Relaxed structures from a DFT study of these cases:
- tetrakis(dimethylamido)molybdenum adsorbed on a full inhibitor layer of acetic acid (bound by AcOH → C2H3O2* + ½ H2; 5.6 per nm²) on bare TiN(100)
- the reaction Mo(NMe2)4 → C8H23MoN4* + H* (by C-H scission, on the surface's metal atoms; Mo(NMe2)4 = tetrakis(dimethylamido)molybdenum) at a full inhibitor layer of acetic acid (bound by AcOH → C2H3O2* + ½ H2; 5.6 per nm²) on bare TiN(100)
- the reaction [C2H3O2]* + Mo(NMe2)4 → NMe2* + [C2H3O2]Mo(NMe2)3* (Mo(NMe2)4 = tetrakis(dimethylamido)molybdenum) at a full inhibitor layer of acetic acid (bound by AcOH → C2H3O2* + ½ H2; 5.6 per nm²) on bare TiN(100)
- tetrakis(dimethylamido)molybdenum adsorbed on a full inhibitor layer of acetic acid (bound by AcOH → C2H3O2* + ½ H2; 5.6 per nm²), less one molecule per cell, on bare TiN(100)

They can include metastable forms and reference structures, such as a clean host or a free molecule. Learned potentials proposed many of the starting structures, and made any amorphous part.

A slab (C26H51MoN84O18Ti80), relaxed in r2SCAN+rVV10 with the first 80 atoms held:
260
Lattice="13.3585 0 0 0 13.3585 0 0 0 27.5" pbc="T T F"
N 0 0 6
N 6.679 0 6
Ti 4.676 0.668 6
Ti 11.355 0.668 6
N 2.672 1.336 6
N 9.351 1.336 6
Ti 0.668 2.004 6
Ti 7.347 2.004 6
N 5.343 2.672 6
N 12.023 2.672 6
Ti 3.34 3.34 6
Ti 10.019 3.34 6
N 1.336 4.008 6
N 8.015 4.008 6
Ti 6.011 4.676 6
Ti 12.691 4.676 6
N 4.008 5.343 6
N 10.687 5.343 6
Ti 2.004 6.011 6
Ti 8.683 6.011 6
N 0 6.679 6
N 6.679 6.679 6
Ti 4.676 7.347 6
Ti 11.355 7.347 6
N 2.672 8.015 6
N 9.351 8.015 6
Ti 0.668 8.683 6
Ti 7.347 8.683 6
N 5.343 9.351 6
N 12.023 9.351 6
Ti 3.34 10.019 6
Ti 10.019 10.019 6
N 1.336 10.687 6
N 8.015 10.687 6
Ti 6.011 11.355 6
Ti 12.691 11.355 6
N 4.008 12.023 6
N 10.687 12.023 6
Ti 2.004 12.691 6
Ti 8.683 12.691 6
Ti 0 0 8.112
Ti 6.679 0 8.112
N 4.676 0.668 8.112
N 11.355 0.668 8.112
Ti 2.672 1.336 8.112
Ti 9.351 1.336 8.112
N 0.668 2.004 8.112
N 7.347 2.004 8.112
Ti 5.343 2.672 8.112
Ti 12.023 2.672 8.112
N 3.34 3.34 8.112
N 10.019 3.34 8.112
Ti 1.336 4.008 8.112
Ti 8.015 4.008 8.112
N 6.011 4.676 8.112
N 12.691 4.676 8.112
Ti 4.008 5.343 8.112
Ti 10.687 5.343 8.112
N 2.004 6.011 8.112
N 8.683 6.011 8.112
Ti 0 6.679 8.112
Ti 6.679 6.679 8.112
N 4.676 7.347 8.112
N 11.355 7.347 8.112
Ti 2.672 8.015 8.112
Ti 9.351 8.015 8.112
N 0.668 8.683 8.112
N 7.347 8.683 8.112
Ti 5.343 9.351 8.112
Ti 12.023 9.351 8.112
N 3.34 10.019 8.112
N 10.019 10.019 8.112
Ti 1.336 10.687 8.112
Ti 8.015 10.687 8.112
N 6.011 11.355 8.112
N 12.691 11.355 8.112
Ti 4.008 12.023 8.112
Ti 10.687 12.023 8.112
N 2.004 12.691 8.112
N 8.683 12.691 8.112
Ti 4.677 0.668 10.223
N 9.355 1.328 10.234
Ti 0.655 2.016 10.235
Ti 7.343 1.998 10.213
N 5.345 2.67 10.245
Ti 3.345 3.339 10.223
Ti 10.04 3.344 10.218
N 8.018 4 10.245
Ti 6.009 4.676 10.202
Ti 12.692 4.66 10.239
N 4.007 5.348 10.247
Ti 2 6.012 10.225
Ti 8.679 6.003 10.216
N 6.676 6.68 10.246
Ti 11.362 7.341 10.225
Ti 4.665 7.357 10.218
N 9.352 8.008 10.25
Ti 0.669 8.694 10.229
Ti 7.349 8.684 10.223
N 12.02 9.349 10.247
N 5.341 9.353 10.247
Ti 3.338 10.026 10.231
Ti 10.014 10.013 10.238
Ti 6.01 11.356 10.219
Ti 12.685 11.353 10.226
Ti 2.008 12.7 10.244
Ti 8.681 12.665 10.247
N 0.004 0.001 10.266
Ti 11.371 0.676 10.253
N 2.668 1.341 10.264
N 12.024 2.671 10.258
N 1.339 4.009 10.259
N 10.69 5.345 10.258
N 0.002 6.676 10.26
N 2.667 8.02 10.256
N 1.338 10.696 10.252
N 8.014 10.68 10.26
N 4.006 12.026 10.259
N 10.686 12.022 10.272
N 6.682 13.354 10.25
Ti 9.362 1.317 12.224
N 6.018 4.672 12.238
N 6.012 11.354 12.25
N 4.672 0.7 12.288
N 0.66 1.998 12.308
N 7.367 1.973 12.283
Ti 5.363 2.675 12.341
N 9.993 3.335 12.284
N 3.381 3.355 12.28
Ti 8.005 3.994 12.339
Ti 4.02 5.353 12.341
N 2.022 5.996 12.284
N 8.647 5.984 12.273
Ti 6.674 6.668 12.343
N 11.373 7.35 12.293
N 4.66 7.373 12.282
Ti 9.346 7.998 12.345
N 7.348 8.648 12.283
N 0.659 8.709 12.298
Ti 5.331 9.349 12.344
Ti 12.036 9.357 12.338
N 3.343 10.027 12.347
N 9.993 10.002 12.33
N 12.687 11.363 12.274
N 2.014 12.718 12.347
Ti 13.348 13.353 12.312
N 11.357 0.657 12.371
Ti 2.68 1.348 12.374
Ti 1.354 4.001 12.363
N 12.699 4.678 12.369
Ti 10.677 5.352 12.361
Ti 0.008 6.688 12.368
Ti 2.655 8.031 12.369
Ti 1.333 10.704 12.356
Ti 7.999 10.672 12.374
Ti 4.019 12.039 12.364
Ti 10.681 11.989 12.35
N 8.688 12.681 12.4
Ti 6.691 13.352 12.353
Ti 12.026 2.696 12.536
O 2.648 1.718 14.422
H 9.754 2.073 14.421
O 5.694 2.828 14.396
O 1.714 3.763 14.383
O 7.729 3.789 14.383
O 4.317 5.554 14.377
O 10.383 5.633 14.37
O 6.333 6.552 14.388
O 0.331 6.835 14.387
O 9.334 7.615 14.372
O 2.34 7.848 14.401
O 5.619 9.46 14.369
O 11.851 9.534 14.365
O 7.642 10.446 14.423
O 1.287 10.923 14.378
O 4.37 12.257 14.392
O 6.377 13.267 14.394
N 11.754 2.762 14.461
O 10.885 11.539 14.698
H 10.967 0.859 14.868
C 2.37 2.842 14.941
H 12.765 4.541 14.919
C 5.262 6.175 14.942
C 9.723 6.551 14.93
O 0.103 12.742 14.942
C 10.714 1.938 14.974
C 6.731 3.27 14.962
C 1.347 7.314 14.969
C 6.639 9.899 14.966
C 11.114 10.302 15.027
C 5.334 12.837 14.963
C 1.054 11.899 15.131
C 12.295 3.7 15.422
H 9.14 0.188 15.463
H 9.366 9.509 15.802
H 10.465 2.164 16.012
H 2.597 12.985 15.994
H 13.048 3.228 16.062
H 3.909 3.585 16.122
H 11.496 4.096 16.059
C 10.375 9.686 16.178
H 8.117 12.379 16.236
C 2.928 3.137 16.304
H 13.335 10.066 16.349
H 2.677 11.249 16.335
C 2.012 12.104 16.264
H 8.594 5.519 16.363
C 9.341 6.317 16.364
C 5.065 6.538 16.388
H 4.534 7.494 16.388
H 10.83 8.731 16.423
Mo 11.706 12.749 16.443
C 5.218 13.062 16.448
C 8.828 13.185 16.439
C 6.786 3.21 16.467
C 1.385 7.199 16.467
C 6.661 9.734 16.462
H 4.583 0.581 16.589
H 1.026 1.048 16.627
H 1.894 6.261 16.706
H 7.193 8.805 16.683
H 6.165 2.402 16.847
H 7.817 3.101 16.801
H 2.305 3.857 16.831
H 8.92 7.21 16.819
H 3.06 2.232 16.892
H 6.403 4.153 16.867
H 4.441 5.805 16.896
H 10.204 5.965 16.931
H 6.019 6.668 16.897
H 0.376 7.156 16.872
H 1.952 8.02 16.903
H 5.649 9.653 16.853
H 7.195 10.553 16.936
H 4.733 12.217 16.934
H 6.188 13.259 16.893
H 8.304 0.639 16.963
H 10.322 10.325 17.047
H 1.501 12.302 17.201
N 9.944 12.682 17.229
N 12.41 1.024 17.301
C 13.241 10.257 17.416
C 0.454 1.294 17.518
H 0.599 2.359 17.733
N 12.556 11.51 17.692
H 12.67 9.425 17.852
H 0.88 10.228 17.873
H 10.538 1.641 18.047
H 11.816 2.873 18.112
C 11.6 1.802 18.219
H 8.647 11.312 18.189
H 0.866 0.733 18.374
C 9.431 12.043 18.425
H 10.216 11.541 18.978
C 12.578 11.735 19.132
H 8.975 12.8 19.079
H 11.814 1.533 19.267
H 12.065 12.658 19.392
H 0.258 11.8 19.486
H 12.116 10.902 19.684
